Relaxed crystal structures

Cu3Ag (Pm-3m), relaxed in revTPSS:
{"group": "Pm-3m", "cell": {"a": 3.699}, "sites": [["Cu", "3c", 0, 0.5, 0.5], ["Ag", "1a", 0, 0, 0]]}

Cu31P (Pm-3m), no spin, relaxed in r2SCAN:
{"group": "Pm-3m", "cell": {"a": 7.16}, "sites": [["P", "1a", 0, 0, 0], ["Cu", "1b", 0.5, 0.5, 0.5], ["Cu", "3c", 0, 0.5, 0.5], ["Cu", "3d", 0.5, 0, 0], ["Cu", "12i", 0, 0.25, 0.25], ["Cu", "12j", 0.5, 0.2499, 0.2499]]}
